Relaxed structures: Fm-3m TiN(100) on Pa-3 SrN2O6(100)

13 cells of TiN(100) on 2 of SrN2O6(100), with [05-1] along [011]; the film is strained by +0.7% and +0.7% in the plane and −0.1% along its normal. The learned potential PET-MAD placed the film on the substrate, for up to three pairs of terminations. DFT then relaxed up to 6 Å on each side of the interface, with the rest of the substrate held and the rest of the film rigid, and the same atoms of each slab alone.

The interface (118 N, 120 O, 20 Sr and 78 Ti atoms), relaxed in r2SCAN+rVV10:
336
Lattice="7.684 7.684 0 -7.684 7.684 0 0 0 46.08" pbc="T T F"
O -2.052 3.276 6.955
O -1.781 7.111 6.953
O 5.903 7.111 6.953
O -2.052 10.96 6.955
O -0.298 2.014 7.188
O -3.547 5.858 7.196
O 4.137 5.858 7.196
O -0.298 9.698 7.188
N -1.403 2.42 7.566
N -2.435 6.259 7.568
N 5.249 6.259 7.568
N -1.403 10.104 7.566
O -1.899 1.939 8.648
O -1.899 9.623 8.648
O -1.939 5.778 8.651
O 5.745 5.778 8.651
Sr -3.77 3.848 8.893
O 1.594 5.395 8.871
Sr -0.069 7.69 8.891
Sr 7.615 7.69 8.891
O -5.437 9.236 8.867
O 2.247 9.236 8.867
Sr -3.77 11.532 8.893
O 1.594 13.079 8.871
N 1.154 4.989 9.973
N -4.998 8.831 9.969
N 2.687 8.831 9.969
N 1.154 12.673 9.973
O 1.659 3.982 10.515
O 0.217 5.588 10.539
O -5.509 7.827 10.514
O 2.175 7.827 10.514
O -4.061 9.429 10.534
O 3.623 9.429 10.534
O 1.659 11.666 10.515
O 0.217 13.272 10.539
O -0.188 1.721 11.049
O -2.157 4.004 11.008
O -3.653 5.565 11.047
O 4.031 5.565 11.047
O -1.693 7.853 11
O 5.991 7.853 11
O -0.188 9.405 11.049
O -2.157 11.688 11.008
N -2.636 5.03 11.537
N -1.208 8.872 11.536
N 6.476 8.873 11.536
N -2.636 12.714 11.537
O -2.098 5.518 12.554
O -1.744 9.36 12.554
O 5.94 9.36 12.554
O -2.098 13.202 12.554
Sr 0 3.842 12.723
Sr -3.842 7.684 12.723
Sr 3.842 7.684 12.723
Sr 0 11.526 12.723
O 2.098 2.166 12.891
O -5.94 6.008 12.891
O 1.744 6.008 12.891
O 2.098 9.85 12.891
N 2.646 2.647 13.918
N -6.489 6.488 13.918
N 1.195 6.489 13.918
N 2.646 10.331 13.918
O 0.168 5.94 14.398
O -4.011 9.782 14.398
O 3.674 9.782 14.398
O 0.168 13.624 14.398
O 2.166 3.674 14.467
O -6.008 7.516 14.467
O 1.676 7.516 14.467
O 2.166 11.358 14.467
O -1.676 3.674 14.821
O -2.166 7.516 14.821
O 5.518 7.516 14.821
O -1.676 11.358 14.821
O -0.168 2.098 14.889
O -3.674 5.94 14.889
O 4.01 5.94 14.889
O -0.168 9.782 14.889
N -1.196 2.646 15.369
N -2.647 6.488 15.369
N 5.037 6.489 15.369
N -1.196 10.331 15.369
O -1.744 2.166 16.396
O -2.098 6.008 16.396
O 5.586 6.008 16.396
O -1.744 9.85 16.396
Sr 0 0 16.565
Sr -3.842 3.842 16.565
Sr 3.842 3.842 16.565
Sr 0 7.684 16.565
O 1.744 5.518 16.733
O -5.586 9.36 16.733
O 2.098 9.36 16.733
O 1.744 13.202 16.733
N 1.195 5.037 17.76
N -5.037 8.879 17.76
N 2.646 8.879 17.76
N 1.195 12.721 17.76
O 0.168 5.586 18.24
O -4.011 9.428 18.24
O 3.674 9.428 18.24
O 0.168 13.27 18.24
O 1.676 4.011 18.309
O -5.518 7.852 18.309
O 2.166 7.852 18.309
O 1.676 11.694 18.309
O -0.168 1.744 18.731
O -2.166 4.01 18.663
O -3.674 5.586 18.731
O 4.01 5.586 18.731
O -1.676 7.852 18.663
O 6.008 7.853 18.663
O -0.168 9.428 18.731
O -2.166 11.694 18.663
N -1.196 1.195 19.211
N -2.647 5.037 19.211
N 5.037 5.038 19.211
N -1.196 8.879 19.211
O -2.098 5.518 20.238
O -1.744 9.36 20.238
O 5.94 9.36 20.238
O -2.098 13.202 20.238
Sr 0 3.842 20.407
Sr -3.842 7.684 20.407
Sr 3.842 7.684 20.407
Sr 0 11.526 20.407
O 1.771 6.001 20.547
O 2.083 9.795 20.509
O 2.084 2.105 20.6
O -6.009 6.138 20.619
N 1.205 6.505 21.537
N 2.675 10.338 21.464
N 2.622 2.631 21.6
N -6.512 6.534 21.697
O 2.235 11.41 21.939
O 0.148 5.998 21.985
O 3.703 9.818 21.962
O 2.181 3.708 22.055
O 1.692 7.519 22.097
O -4.069 9.766 22.136
O 0.176 13.633 22.177
O -6.012 7.518 22.296
O -0.277 2.136 22.514
O -1.683 3.789 22.531
O -2.218 7.504 22.629
O -0.164 9.79 22.561
O -1.658 11.355 22.583
O -3.746 5.969 22.721
O 4.05 5.956 22.651
O 5.496 7.565 22.669
N -1.198 2.764 23.073
N -1.133 10.36 23.122
N -2.749 6.534 23.225
N 4.996 6.552 23.208
Sr 0.008 7.66 24.087
Sr 3.695 11.448 24.112
O -1.655 2.371 24.172
Sr 3.779 3.799 24.248
O -1.579 9.913 24.206
O -2.269 6.126 24.317
O 5.453 6.13 24.303
O 2.146 9.214 24.287
Sr 0.013 0.071 24.356
O 1.634 2.164 24.405
O 1.61 5.642 24.404
O 1.021 11.929 24.381
N 2.703 8.899 25.376
N 1.336 2.693 25.497
O 3.861 9.273 25.617
N 0.837 11.624 25.558
N 1.565 5.489 25.663
O 0.563 1.958 26.202
O 0.433 5.434 26.227
O -6.514 6.749 26.182
O 2.026 8.243 26.221
O 1.952 11.479 26.221
O 2.674 5.418 26.274
O -3.851 10.259 26.259
Ti -6.46 6.758 27.88
Ti -4.034 10.263 27.942
Ti 0.623 2.05 28.347
N -1.159 3.217 28.32
N -4.656 5.58 28.332
N -1.724 6.173 28.307
N 4.196 7.339 28.332
N 7.117 7.93 28.318
N -5.252 8.508 28.335
N 0.61 9.706 28.347
N -2.89 12.082 28.337
N 0.04 12.667 28.345
N 1.819 3.771 28.37
Ti 0.043 5.036 28.379
Ti 3.01 5.524 28.395
N 1.224 6.777 28.423
Ti 2.405 8.489 28.406
N -2.292 9.101 28.363
N 3.604 10.303 28.35
Ti 1.828 11.482 28.357
Ti -2.881 4.383 28.477
Ti 5.968 6.173 28.47
Ti -3.498 7.328 28.469
Ti -0.549 7.952 28.504
Ti 5.332 9.118 28.455
Ti -1.136 10.893 28.462
N 0.641 2.022 30.409
Ti 1.85 3.764 30.428
N -2.909 4.391 30.43
N 0.055 4.971 30.418
Ti -4.753 5.589 30.448
N 3.008 5.56 30.432
N 5.96 6.161 30.424
N -6.453 6.762 30.444
N -3.506 7.342 30.428
N -0.549 7.943 30.449
Ti 7.204 7.912 30.443
Ti -5.292 8.539 30.411
N 2.41 8.525 30.438
N 5.373 9.113 30.42
N -4.095 10.291 30.448
N -1.134 10.898 30.426
N 1.818 11.488 30.423
Ti 0.087 12.685 30.447
Ti -1.1 3.202 30.45
Ti -1.713 6.151 30.472
Ti 1.251 6.733 30.474
Ti 4.16 7.343 30.458
Ti -2.368 9.156 30.474
Ti 0.67 9.718 30.464
Ti 3.564 10.31 30.461
Ti -2.944 12.045 30.457
Ti 0.635 2.017 32.515
Ti -2.903 4.39 32.528
Ti 0.041 4.976 32.528
Ti 3.012 5.558 32.526
Ti 5.968 6.166 32.521
Ti -3.501 7.347 32.518
Ti -0.556 7.935 32.538
Ti 2.417 8.524 32.529
Ti 5.372 9.113 32.526
Ti -1.152 10.892 32.52
Ti 1.815 11.491 32.523
N -1.136 3.203 32.567
N 1.821 3.792 32.566
N -4.685 5.574 32.563
N -1.726 6.161 32.577
N 1.229 6.749 32.58
Ti -6.459 6.758 32.584
N 4.184 7.343 32.572
N 7.145 7.933 32.562
N -5.275 8.525 32.559
N -2.325 9.12 32.574
N 0.637 9.709 32.575
Ti -4.089 10.293 32.586
N 3.593 10.3 32.572
N -2.913 12.066 32.57
N 0.051 12.67 32.568
N 0.638 2.023 34.641
N -2.909 4.387 34.641
N 0.047 4.978 34.641
N 3.002 5.569 34.641
N 5.957 6.16 34.641
N -6.455 6.751 34.641
N -3.5 7.342 34.641
N -0.544 7.934 34.641
N 2.411 8.525 34.641
N 5.366 9.116 34.641
N -4.091 10.298 34.641
N -1.136 10.889 34.641
N 1.82 11.48 34.641
Ti -1.138 3.205 34.669
Ti 1.817 3.796 34.669
Ti -4.685 5.57 34.669
Ti -1.729 6.161 34.669
Ti 1.226 6.752 34.669
Ti 4.182 7.343 34.669
Ti 7.137 7.934 34.669
Ti -5.276 8.525 34.669
Ti -2.32 9.116 34.669
Ti 0.635 9.707 34.669
Ti 3.59 10.298 34.669
Ti -2.911 12.072 34.669
Ti 0.044 12.663 34.669
Ti 0.636 2.022 36.745
Ti -2.91 4.386 36.745
Ti 0.045 4.977 36.745
Ti 3 5.568 36.745
Ti 5.956 6.159 36.745
Ti -6.457 6.75 36.745
Ti -3.501 7.341 36.745
Ti -0.546 7.933 36.745
Ti 2.409 8.524 36.745
Ti 5.365 9.115 36.745
Ti -4.093 10.297 36.745
Ti -1.137 10.888 36.745
Ti 1.818 11.479 36.745
N -1.136 3.204 36.765
N 1.82 3.796 36.765
N -4.682 5.569 36.765
N -1.727 6.16 36.765
N 1.229 6.751 36.765
N 4.184 7.342 36.765
N 7.14 7.933 36.765
N -5.273 8.524 36.765
N -2.318 9.115 36.765
N 0.638 9.706 36.765
N 3.593 10.297 36.765
N -2.909 12.071 36.765
N 0.047 12.662 36.765
Ti -1.135 3.203 38.739
Ti 1.82 3.795 38.739
Ti -4.681 5.568 38.739
Ti -1.726 6.159 38.739
Ti 1.229 6.75 38.739
Ti 4.185 7.341 38.739
Ti 7.14 7.932 38.739
Ti -5.272 8.523 38.739
Ti -2.317 9.114 38.739
Ti 0.638 9.705 38.739
Ti 3.594 10.296 38.739
Ti -2.908 12.07 38.739
Ti 0.047 12.661 38.739
N 0.64 2.024 38.914
N -2.907 4.388 38.914
N 0.049 4.979 38.914
N 3.004 5.57 38.914
N 5.96 6.161 38.914
N -6.453 6.752 38.914
N -3.498 7.343 38.914
N -0.542 7.935 38.914
N 2.413 8.526 38.914
N 5.369 9.117 38.914
N -4.089 10.299 38.914
N -1.133 10.89 38.914
N 1.822 11.481 38.914

The strained slab of Fm-3m TiN(100) alone (78 N and 78 Ti atoms), relaxed in r2SCAN+rVV10:
156
Lattice="7.684 7.684 0 -7.684 7.684 0 0 0 24" pbc="T T F"
N -1.34 2.985 6.701
N 1.616 3.576 6.7
N -4.886 5.349 6.7
N -1.931 5.94 6.7
N 1.025 6.532 6.7
N 3.98 7.123 6.7
N 6.935 7.714 6.7
N -5.477 8.305 6.7
N -2.522 8.896 6.7
N 0.433 9.487 6.701
N 3.389 10.078 6.7
N -3.113 11.851 6.7
N -0.158 12.442 6.7
Ti 0.433 1.802 6.866
Ti -3.113 4.167 6.866
Ti -0.158 4.758 6.866
Ti 2.798 5.349 6.866
Ti 5.753 5.94 6.866
Ti -3.704 7.122 6.866
Ti -0.749 7.713 6.866
Ti 2.207 8.304 6.866
Ti 5.162 8.895 6.866
Ti -4.296 10.077 6.866
Ti -1.34 10.668 6.866
Ti 1.615 11.259 6.866
Ti 1.025 14.215 6.866
N 0.433 1.803 8.836
N -3.113 4.167 8.836
N -0.158 4.758 8.836
N 2.798 5.349 8.836
N 5.753 5.941 8.836
N -3.704 7.123 8.836
N -0.749 7.714 8.836
N 2.207 8.305 8.836
N 5.162 8.896 8.836
N -4.295 10.078 8.836
N -1.34 10.669 8.836
N 1.616 11.26 8.836
N 1.025 14.215 8.836
Ti -1.34 2.985 8.864
Ti 1.615 3.576 8.864
Ti -4.886 5.349 8.864
Ti -1.93 5.94 8.864
Ti 1.024 6.532 8.864
Ti 3.98 7.123 8.864
Ti 6.935 7.714 8.864
Ti -5.478 8.305 8.864
Ti -2.522 8.896 8.864
Ti 0.433 9.487 8.864
Ti 3.389 10.078 8.864
Ti -3.113 11.851 8.864
Ti -0.158 12.442 8.864
Ti 0.434 1.803 10.928
Ti -3.113 4.167 10.928
Ti -0.157 4.759 10.928
Ti 2.798 5.349 10.928
Ti 5.753 5.941 10.928
Ti -3.704 7.123 10.928
Ti -0.749 7.714 10.928
Ti 2.207 8.305 10.928
Ti 5.162 8.896 10.928
Ti -4.295 10.078 10.928
Ti -1.34 10.669 10.928
Ti 1.616 11.261 10.928
Ti 1.025 14.216 10.928
N -1.34 2.985 10.978
N 1.616 3.576 10.978
N -4.886 5.349 10.978
N -1.93 5.94 10.978
N 1.025 6.532 10.978
N 3.98 7.123 10.978
N 6.935 7.714 10.978
N -5.477 8.305 10.978
N -2.522 8.896 10.978
N 0.433 9.487 10.978
N 3.389 10.078 10.978
N -3.113 11.851 10.978
N -0.157 12.443 10.978
N 0.435 1.803 13.042
N -3.111 4.167 13.042
N -0.156 4.758 13.042
N 2.799 5.349 13.042
N 5.755 5.941 13.042
N -3.703 7.123 13.042
N -0.747 7.714 13.042
N 2.208 8.305 13.042
N 5.164 8.896 13.042
N -4.294 10.078 13.042
N -1.338 10.669 13.042
N 1.617 11.26 13.042
N 1.026 14.216 13.042
Ti -1.341 2.986 13.071
Ti 1.615 3.577 13.071
Ti -4.887 5.35 13.071
Ti -1.932 5.941 13.071
Ti 1.023 6.532 13.071
Ti 3.979 7.123 13.071
Ti 6.934 7.714 13.071
Ti -5.478 8.305 13.071
Ti -2.523 8.896 13.071
Ti 0.432 9.487 13.071
Ti 3.388 10.079 13.071
Ti -3.114 11.852 13.071
Ti -0.159 12.443 13.071
Ti 0.433 1.802 15.146
Ti -3.113 4.166 15.146
Ti -0.158 4.757 15.146
Ti 2.798 5.348 15.146
Ti 5.753 5.94 15.146
Ti -3.704 7.122 15.146
Ti -0.749 7.713 15.146
Ti 2.207 8.304 15.146
Ti 5.162 8.895 15.146
Ti -4.295 10.077 15.146
Ti -1.34 10.668 15.146
Ti 1.616 11.259 15.146
Ti 1.024 14.215 15.146
N -1.338 2.985 15.166
N 1.617 3.576 15.166
N -4.885 5.349 15.166
N -1.929 5.94 15.166
N 1.026 6.531 15.166
N 3.981 7.122 15.166
N 6.937 7.713 15.166
N -5.476 8.304 15.166
N -2.52 8.895 15.166
N 0.435 9.486 15.166
N 3.39 10.078 15.166
N -3.111 11.851 15.166
N -0.156 12.442 15.166
Ti -1.338 2.984 17.14
Ti 1.618 3.575 17.14
Ti -4.884 5.348 17.14
Ti -1.929 5.939 17.14
Ti 1.027 6.53 17.14
Ti 3.982 7.121 17.14
Ti 6.938 7.712 17.14
Ti -5.475 8.303 17.14
Ti -2.52 8.894 17.14
Ti 0.436 9.485 17.14
Ti 3.391 10.077 17.14
Ti -3.111 11.85 17.14
Ti -0.155 12.441 17.14
N 0.437 1.804 17.315
N -3.109 4.168 17.315
N -0.154 4.759 17.315
N 2.802 5.351 17.315
N 5.757 5.942 17.315
N -3.7 7.124 17.315
N -0.745 7.715 17.315
N 2.21 8.306 17.315
N 5.166 8.897 17.315
N -4.291 10.079 17.315
N -1.336 10.67 17.315
N 1.619 11.261 17.315
N 1.028 14.217 17.315
